Relaxed structures from a DFT study of these cases:
- a 2-atom Rh cluster on bare TiN(111), ending in Ti
- a single Rh adatom on bare TiN(111), ending in Ti
- a 3-atom Rh cluster on bare TiN(111), ending in Ti
- a 4-atom Rh cluster on bare TiN(111), ending in Ti
- a 5-atom Rh cluster on bare TiN(111), ending in Ti
- a 6-atom Rh cluster on bare TiN(111), ending in Ti

They can include metastable forms and reference structures, such as a clean host or a free molecule. Learned potentials proposed many of the starting structures, and made any amorphous part.

A slab (N36O12Rh6Ti48), relaxed in PBEsol with the first 48 atoms held:
102
Lattice="10.3475 0 0 -5.1737 8.9612 0 0 0 26.7" pbc="T T F"
O 1.725 0 2
O 6.898 0 2
O -0.862 1.494 2
O 4.311 1.494 2
O 1.725 2.987 2
O 6.898 2.987 2
O -0.862 4.481 2
O 4.311 4.481 2
O -3.449 5.974 2
O 1.725 5.974 2
O -0.862 7.468 2
O 4.311 7.468 2
Ti 3.449 0 2.95
Ti 8.623 0 2.95
Ti 0.862 1.494 2.95
Ti 6.036 1.494 2.95
Ti -1.725 2.987 2.95
Ti 3.449 2.987 2.95
Ti 0.862 4.481 2.95
Ti 6.036 4.481 2.95
Ti -1.725 5.974 2.95
Ti 3.449 5.974 2.95
Ti -4.312 7.468 2.95
Ti 0.862 7.468 2.95
N 0 0 4.17
N 5.174 0 4.17
N 2.587 1.494 4.17
N 7.761 1.494 4.17
N 0 2.987 4.17
N 5.174 2.987 4.17
N -2.587 4.481 4.17
N 2.587 4.481 4.17
N 0 5.974 4.17
N 5.174 5.974 4.17
N -2.587 7.468 4.17
N 2.587 7.468 4.17
Ti 1.725 0 5.389
Ti 6.898 0 5.389
Ti -0.862 1.494 5.389
Ti 4.311 1.494 5.389
Ti 1.725 2.987 5.389
Ti 6.898 2.987 5.389
Ti -0.862 4.481 5.389
Ti 4.311 4.481 5.389
Ti -3.449 5.974 5.389
Ti 1.725 5.974 5.389
Ti -0.862 7.468 5.389
Ti 4.311 7.468 5.389
N 3.455 0.01 6.604
N 8.611 -0.001 6.604
N 0.868 1.503 6.604
N 6.036 1.493 6.615
N -1.719 2.977 6.611
N 3.455 2.997 6.611
N 0.862 4.481 6.615
N 6.042 4.471 6.604
N -1.719 5.964 6.604
N 3.437 5.974 6.604
N -4.312 7.467 6.594
N 0.85 7.468 6.611
Ti -0.01 0.017 7.794
Ti 5.168 0.001 7.847
Ti 2.601 1.518 7.829
Ti 7.762 1.488 7.846
Ti 0.004 2.983 7.847
Ti 5.178 2.991 7.846
Ti -2.573 4.455 7.829
Ti 2.588 4.486 7.846
Ti -0.006 5.973 7.846
Ti 5.164 5.957 7.794
Ti -2.568 7.468 7.794
Ti 2.558 7.467 7.829
N 1.729 0.009 8.996
N -0.868 1.502 9.048
N 4.306 4.471 9.048
N -3.444 5.965 8.996
N -0.852 7.468 9.048
N 4.301 7.468 8.996
N 6.882 0.004 9.068
N 4.323 1.505 9.068
N 1.729 3.003 9.068
N 6.903 2.971 9.068
N -0.851 4.469 9.068
N 1.708 5.97 9.068
Ti 0.88 1.442 10.184
Ti 6.036 1.493 10.169
Ti 3.422 2.941 10.197
Ti -1.752 3.033 10.198
Ti 0.862 4.481 10.169
Ti 6.053 4.532 10.184
Ti -1.778 5.985 10.184
Ti 3.485 6.015 10.184
Ti -4.311 7.468 10.154
Ti 0.915 7.467 10.198
Ti 3.485 8.92 10.184
Ti -1.778 8.95 10.184
Rh 2.459 1.273 11.996
Rh 7.636 4.691 11.994
Rh 5.22 6.055 12.012
Rh -2.685 7.463 12.011
Rh 2.83 7.466 11.994
Rh 5.218 8.875 12.011

A slab (N36O12Rh6Ti48), relaxed in PBEsol with the first 48 atoms held:
102
Lattice="10.3475 0 0 -5.1737 8.9612 0 0 0 26.7" pbc="T T F"
O 1.725 0 2
O 6.898 0 2
O -0.862 1.494 2
O 4.311 1.494 2
O 1.725 2.987 2
O 6.898 2.987 2
O -0.862 4.481 2
O 4.311 4.481 2
O -3.449 5.974 2
O 1.725 5.974 2
O -0.862 7.468 2
O 4.311 7.468 2
Ti 3.449 0 2.95
Ti 8.623 0 2.95
Ti 0.862 1.494 2.95
Ti 6.036 1.494 2.95
Ti -1.725 2.987 2.95
Ti 3.449 2.987 2.95
Ti 0.862 4.481 2.95
Ti 6.036 4.481 2.95
Ti -1.725 5.974 2.95
Ti 3.449 5.974 2.95
Ti -4.312 7.468 2.95
Ti 0.862 7.468 2.95
N 0 0 4.17
N 5.174 0 4.17
N 2.587 1.494 4.17
N 7.761 1.494 4.17
N 0 2.987 4.17
N 5.174 2.987 4.17
N -2.587 4.481 4.17
N 2.587 4.481 4.17
N 0 5.974 4.17
N 5.174 5.974 4.17
N -2.587 7.468 4.17
N 2.587 7.468 4.17
Ti 1.725 0 5.389
Ti 6.898 0 5.389
Ti -0.862 1.494 5.389
Ti 4.311 1.494 5.389
Ti 1.725 2.987 5.389
Ti 6.898 2.987 5.389
Ti -0.862 4.481 5.389
Ti 4.311 4.481 5.389
Ti -3.449 5.974 5.389
Ti 1.725 5.974 5.389
Ti -0.862 7.468 5.389
Ti 4.311 7.468 5.389
N 3.457 0.013 6.59
N 0.857 1.493 6.606
N 6.045 1.509 6.609
N -1.721 2.98 6.615
N 3.458 3.003 6.609
N 0.86 4.465 6.616
N 6.04 4.488 6.609
N -1.716 5.97 6.605
N 3.441 5.974 6.615
N 0.864 7.463 6.606
N 6.028 7.473 6.605
N 3.437 8.952 6.616
Ti 5.194 0.016 7.801
Ti 10.333 0.004 7.835
Ti 2.59 1.519 7.801
Ti 7.766 1.495 7.846
Ti 5.186 3.009 7.844
Ti -2.567 4.472 7.819
Ti 2.585 4.486 7.847
Ti 0.011 5.964 7.835
Ti 5.156 5.987 7.82
Ti -2.578 7.484 7.768
Ti -0.011 2.956 7.854
Ti 2.565 7.443 7.854
N 1.719 0.008 8.997
N 4.324 1.516 9.024
N -3.444 5.983 9.02
N -0.852 7.467 8.997
N 6.906 0.005 9.057
N 9.467 1.479 9.104
N 1.725 2.997 9.057
N 6.909 2.985 9.06
N -0.854 4.472 9.051
N 4.303 4.489 9.06
N 1.721 5.951 9.104
N 4.3 7.471 9.051
Ti 3.466 0.028 10.116
Ti 6.005 1.439 10.206
Ti 0.942 1.479 10.169
Ti 3.417 2.932 10.206
Ti 8.581 3.048 10.192
Ti 0.844 4.48 10.154
Ti 6.062 4.526 10.203
Ti -1.766 6 10.217
Ti 3.523 5.968 10.192
Ti -4.269 7.445 10.217
Ti 0.81 7.529 10.169
Ti 3.458 8.946 10.154
Rh 2.464 1.3 11.953
Rh -2.636 4.679 12.011
Rh 5.371 6.031 12.011
Rh -0.106 8.757 11.954
Rh -2.577 7.484 12.071
Rh -3.394 6.069 13.983

A slab (N36O12Rh6Ti48), relaxed in r2SCAN+rVV10 with the first 48 atoms held:
102
Lattice="10.3475 0 0 -5.1737 8.9612 0 0 0 26.7" pbc="T T F"
O 1.725 0 2
O 6.898 0 2
O -0.862 1.494 2
O 4.311 1.494 2
O 1.725 2.987 2
O 6.898 2.987 2
O -0.862 4.481 2
O 4.311 4.481 2
O -3.449 5.974 2
O 1.725 5.974 2
O -0.862 7.468 2
O 4.311 7.468 2
Ti 3.449 0 2.95
Ti 8.623 0 2.95
Ti 0.862 1.494 2.95
Ti 6.036 1.494 2.95
Ti -1.725 2.987 2.95
Ti 3.449 2.987 2.95
Ti 0.862 4.481 2.95
Ti 6.036 4.481 2.95
Ti -1.725 5.974 2.95
Ti 3.449 5.974 2.95
Ti -4.312 7.468 2.95
Ti 0.862 7.468 2.95
N 0 0 4.17
N 5.174 0 4.17
N 2.587 1.494 4.17
N 7.761 1.494 4.17
N 0 2.987 4.17
N 5.174 2.987 4.17
N -2.587 4.481 4.17
N 2.587 4.481 4.17
N 0 5.974 4.17
N 5.174 5.974 4.17
N -2.587 7.468 4.17
N 2.587 7.468 4.17
Ti 1.725 0 5.389
Ti 6.898 0 5.389
Ti -0.862 1.494 5.389
Ti 4.311 1.494 5.389
Ti 1.725 2.987 5.389
Ti 6.898 2.987 5.389
Ti -0.862 4.481 5.389
Ti 4.311 4.481 5.389
Ti -3.449 5.974 5.389
Ti 1.725 5.974 5.389
Ti -0.862 7.468 5.389
Ti 4.311 7.468 5.389
N 3.453 0.01 6.616
N 0.869 1.502 6.616
N 6.036 1.494 6.629
N -1.719 2.978 6.622
N 3.454 2.996 6.622
N 0.862 4.481 6.629
N 6.042 4.472 6.616
N -1.721 5.965 6.616
N 3.439 5.975 6.616
N -4.311 7.468 6.609
N 0.851 7.468 6.622
N 3.439 8.96 6.616
Ti -0.009 0.016 7.819
Ti 5.165 5.958 7.817
Ti -2.569 7.468 7.818
Ti 5.168 0.002 7.865
Ti 2.599 1.516 7.854
Ti 7.763 1.489 7.865
Ti 0.004 2.984 7.866
Ti 5.177 2.99 7.865
Ti -2.574 4.459 7.852
Ti 2.588 4.485 7.865
Ti -0.005 5.973 7.865
Ti 2.561 7.468 7.852
N 1.73 0.009 9.032
N -3.443 5.965 9.031
N 4.3 7.468 9.031
N 6.879 0.001 9.088
N -0.863 1.495 9.067
N 4.321 1.512 9.09
N 1.735 3.005 9.091
N 6.909 2.97 9.087
N -0.852 4.464 9.088
N 4.311 4.478 9.066
N 1.704 5.975 9.087
N -0.861 7.468 9.066
Ti 0.878 1.46 10.24
Ti 6.037 1.494 10.224
Ti -1.738 3.012 10.247
Ti 0.863 4.483 10.226
Ti 6.052 4.515 10.237
Ti -1.762 5.978 10.239
Ti 3.47 6.004 10.236
Ti -4.312 7.467 10.222
Ti 0.889 7.468 10.248
Ti 3.47 8.93 10.24
Ti -1.762 8.958 10.239
Ti 3.436 2.965 10.252
Rh 2.483 1.314 12.033
Rh 7.659 4.651 12.03
Rh 5.203 6.026 12.048
Rh 2.784 7.462 12.03
Rh -2.655 7.465 12.052
Rh 5.205 8.898 12.052

A slab (N36O12Rh6Ti48), relaxed in RPBE with the first 48 atoms held:
102
Lattice="10.3475 0 0 -5.1737 8.9612 0 0 0 26.7" pbc="T T F"
O 1.725 0 2
O 6.898 0 2
O -0.862 1.494 2
O 4.311 1.494 2
O 1.725 2.987 2
O 6.898 2.987 2
O -0.862 4.481 2
O 4.311 4.481 2
O -3.449 5.974 2
O 1.725 5.974 2
O -0.862 7.468 2
O 4.311 7.468 2
Ti 3.449 0 2.95
Ti 8.623 0 2.95
Ti 0.862 1.494 2.95
Ti 6.036 1.494 2.95
Ti -1.725 2.987 2.95
Ti 3.449 2.987 2.95
Ti 0.862 4.481 2.95
Ti 6.036 4.481 2.95
Ti -1.725 5.974 2.95
Ti 3.449 5.974 2.95
Ti -4.312 7.468 2.95
Ti 0.862 7.468 2.95
N 0 0 4.17
N 5.174 0 4.17
N 2.587 1.494 4.17
N 7.761 1.494 4.17
N 0 2.987 4.17
N 5.174 2.987 4.17
N -2.587 4.481 4.17
N 2.587 4.481 4.17
N 0 5.974 4.17
N 5.174 5.974 4.17
N -2.587 7.468 4.17
N 2.587 7.468 4.17
Ti 1.725 0 5.389
Ti 6.898 0 5.389
Ti -0.862 1.494 5.389
Ti 4.311 1.494 5.389
Ti 1.725 2.987 5.389
Ti 6.898 2.987 5.389
Ti -0.862 4.481 5.389
Ti 4.311 4.481 5.389
Ti -3.449 5.974 5.389
Ti 1.725 5.974 5.389
Ti -0.862 7.468 5.389
Ti 4.311 7.468 5.389
N -4.311 7.468 6.646
N 3.452 0.007 6.652
N 0.867 1.5 6.652
N 6.036 1.494 6.661
N -1.72 2.979 6.657
N 3.454 2.995 6.657
N 0.862 4.481 6.661
N 6.041 4.475 6.652
N -1.722 5.967 6.652
N 3.442 5.976 6.652
N 0.853 7.468 6.657
N 3.441 8.96 6.652
Ti -0.008 0.013 7.883
Ti 5.168 0 7.918
Ti 2.598 1.513 7.909
Ti 7.763 1.489 7.919
Ti 0.003 2.983 7.918
Ti 5.177 2.992 7.918
Ti -2.576 4.461 7.91
Ti 2.589 4.486 7.918
Ti -0.005 5.974 7.919
Ti 5.166 5.962 7.884
Ti -2.572 7.468 7.884
Ti 2.564 7.468 7.91
N 1.729 0.008 9.118
N -0.864 1.497 9.148
N 4.31 4.478 9.149
N -3.445 5.967 9.118
N -0.859 7.468 9.148
N 4.303 7.468 9.119
N 6.88 0.002 9.165
N 4.322 1.508 9.164
N 1.731 3.004 9.164
N 6.905 2.971 9.166
N -0.851 4.466 9.165
N 1.707 5.972 9.166
Ti 0.877 1.459 10.333
Ti 6.035 1.493 10.312
Ti -1.741 3.016 10.338
Ti 3.432 2.958 10.334
Ti 0.863 4.48 10.312
Ti 6.051 4.516 10.335
Ti -1.762 5.979 10.333
Ti 3.472 6.004 10.335
Ti -4.311 7.469 10.336
Ti 0.896 7.468 10.338
Ti 3.472 8.931 10.333
Ti -1.762 8.957 10.333
Rh 2.508 1.358 12.181
Rh -2.665 4.617 12.183
Rh 5.196 6.014 12.217
Rh -2.625 7.469 12.214
Rh 2.743 7.469 12.183
Rh -5.154 8.928 12.213

A slab (N36O12Rh6Ti48, net moment 0.3 μB), relaxed in r2SCAN+rVV10 with the first 48 atoms held:
102
Lattice="10.3475 0 0 -5.1737 8.9612 0 0 0 26.7" pbc="T T F"
O 1.725 0 2
O 6.898 0 2
O -0.862 1.494 2
O 4.311 1.494 2
O 1.725 2.987 2
O 6.898 2.987 2
O -0.862 4.481 2
O 4.311 4.481 2
O -3.449 5.974 2
O 1.725 5.974 2
O -0.862 7.468 2
O 4.311 7.468 2
Ti 3.449 0 2.95
Ti 8.623 0 2.95
Ti 0.862 1.494 2.95
Ti 6.036 1.494 2.95
Ti -1.725 2.987 2.95
Ti 3.449 2.987 2.95
Ti 0.862 4.481 2.95
Ti 6.036 4.481 2.95
Ti -1.725 5.974 2.95
Ti 3.449 5.974 2.95
Ti -4.312 7.468 2.95
Ti 0.862 7.468 2.95
N 0 0 4.17
N 5.174 0 4.17
N 2.587 1.494 4.17
N 7.761 1.494 4.17
N 0 2.987 4.17
N 5.174 2.987 4.17
N -2.587 4.481 4.17
N 2.587 4.481 4.17
N 0 5.974 4.17
N 5.174 5.974 4.17
N -2.587 7.468 4.17
N 2.587 7.468 4.17
Ti 1.725 0 5.389
Ti 6.898 0 5.389
Ti -0.862 1.494 5.389
Ti 4.311 1.494 5.389
Ti 1.725 2.987 5.389
Ti 6.898 2.987 5.389
Ti -0.862 4.481 5.389
Ti 4.311 4.481 5.389
Ti -3.449 5.974 5.389
Ti 1.725 5.974 5.389
Ti -0.862 7.468 5.389
Ti 4.311 7.468 5.389
N 3.456 0.011 6.605
N 0.858 1.491 6.619
N 6.044 1.508 6.62
N -1.722 2.982 6.627
N 3.458 3.002 6.62
N 0.859 4.468 6.629
N 6.041 4.489 6.622
N -1.719 5.971 6.619
N 3.443 5.973 6.627
N 0.862 7.462 6.619
N 6.03 7.472 6.619
N 3.44 8.951 6.629
Ti 5.193 0.016 7.822
Ti 2.591 1.518 7.822
Ti -2.569 4.475 7.847
Ti 5.16 5.987 7.847
Ti -2.579 7.482 7.796
Ti 10.336 0 7.86
Ti 7.767 1.49 7.865
Ti -0.009 2.957 7.87
Ti 5.186 3.007 7.865
Ti 2.58 4.485 7.865
Ti 0.005 5.964 7.86
Ti 2.565 7.445 7.87
N 1.723 0.009 9.033
N -0.853 7.471 9.033
N 6.902 0.004 9.078
N 4.325 1.517 9.052
N 9.469 1.474 9.101
N 1.726 2.992 9.078
N 6.914 2.988 9.077
N -0.858 4.47 9.073
N 4.304 4.495 9.077
N -3.444 5.983 9.061
N 1.715 5.951 9.101
N 4.3 7.466 9.073
Ti 3.469 0.035 10.173
Ti 0.922 1.481 10.225
Ti 8.592 3.022 10.233
Ti 0.842 4.485 10.212
Ti 3.495 5.965 10.233
Ti 0.821 7.513 10.225
Ti 3.463 8.945 10.212
Ti 6.018 1.455 10.257
Ti 3.424 2.952 10.257
Ti 6.057 4.518 10.272
Ti -1.758 5.998 10.298
Ti -4.274 7.451 10.298
Rh 2.462 1.343 11.996
Rh -0.067 8.778 11.996
Rh -2.621 4.628 12.055
Rh 5.317 6.019 12.054
Rh -2.557 7.519 12.124
Rh -3.382 6.095 14.03

A slab (N36O12Rh6Ti48, net moment 0.7 μB), relaxed in RPBE with the first 48 atoms held:
102
Lattice="10.3475 0 0 -5.1737 8.9612 0 0 0 26.7" pbc="T T F"
O 1.725 0 2
O 6.898 0 2
O -0.862 1.494 2
O 4.311 1.494 2
O 1.725 2.987 2
O 6.898 2.987 2
O -0.862 4.481 2
O 4.311 4.481 2
O -3.449 5.974 2
O 1.725 5.974 2
O -0.862 7.468 2
O 4.311 7.468 2
Ti 3.449 0 2.95
Ti 8.623 0 2.95
Ti 0.862 1.494 2.95
Ti 6.036 1.494 2.95
Ti -1.725 2.987 2.95
Ti 3.449 2.987 2.95
Ti 0.862 4.481 2.95
Ti 6.036 4.481 2.95
Ti -1.725 5.974 2.95
Ti 3.449 5.974 2.95
Ti -4.312 7.468 2.95
Ti 0.862 7.468 2.95
N 0 0 4.17
N 5.174 0 4.17
N 2.587 1.494 4.17
N 7.761 1.494 4.17
N 0 2.987 4.17
N 5.174 2.987 4.17
N -2.587 4.481 4.17
N 2.587 4.481 4.17
N 0 5.974 4.17
N 5.174 5.974 4.17
N -2.587 7.468 4.17
N 2.587 7.468 4.17
Ti 1.725 0 5.389
Ti 6.898 0 5.389
Ti -0.862 1.494 5.389
Ti 4.311 1.494 5.389
Ti 1.725 2.987 5.389
Ti 6.898 2.987 5.389
Ti -0.862 4.481 5.389
Ti 4.311 4.481 5.389
Ti -3.449 5.974 5.389
Ti 1.725 5.974 5.389
Ti -0.862 7.468 5.389
Ti 4.311 7.468 5.389
N 3.455 0.011 6.642
N 0.859 1.491 6.653
N 6.042 1.506 6.656
N 3.457 2.999 6.656
N 8.625 2.982 6.66
N 0.86 4.469 6.662
N 6.04 4.488 6.656
N -1.719 5.973 6.654
N 3.444 5.973 6.66
N 0.862 7.464 6.653
N 6.032 7.472 6.654
N 3.44 8.953 6.662
Ti 5.188 0.015 7.889
Ti 10.336 0.003 7.915
Ti 2.593 1.513 7.889
Ti 7.769 1.492 7.92
Ti -0.011 2.955 7.926
Ti 5.185 3.006 7.918
Ti -2.571 4.474 7.906
Ti 2.581 4.486 7.92
Ti 0.009 5.965 7.915
Ti 5.16 5.985 7.906
Ti 2.565 7.443 7.925
Ti -2.578 7.484 7.86
N 1.721 0.009 9.116
N 4.323 1.513 9.137
N -3.445 5.982 9.139
N -0.853 7.47 9.116
N 6.905 0.004 9.156
N 9.467 1.476 9.19
N 1.725 2.995 9.156
N 6.911 2.986 9.158
N -0.855 4.471 9.151
N 4.304 4.491 9.158
N 1.718 5.95 9.19
N 4.299 7.469 9.152
Ti 3.467 0.032 10.295
Ti 0.923 1.486 10.316
Ti 6.019 1.454 10.349
Ti 3.423 2.953 10.349
Ti 8.592 3.029 10.328
Ti 0.843 4.48 10.3
Ti 3.501 5.968 10.328
Ti 0.826 7.517 10.316
Ti 3.458 8.944 10.3
Ti 6.059 4.519 10.361
Ti -1.758 5.998 10.375
Ti -4.274 7.45 10.377
Rh 2.442 1.371 12.155
Rh -2.619 4.623 12.209
Rh 5.311 6.018 12.209
Rh -0.033 8.776 12.155
Rh -2.581 7.477 12.282
Rh -3.423 6.027 14.239
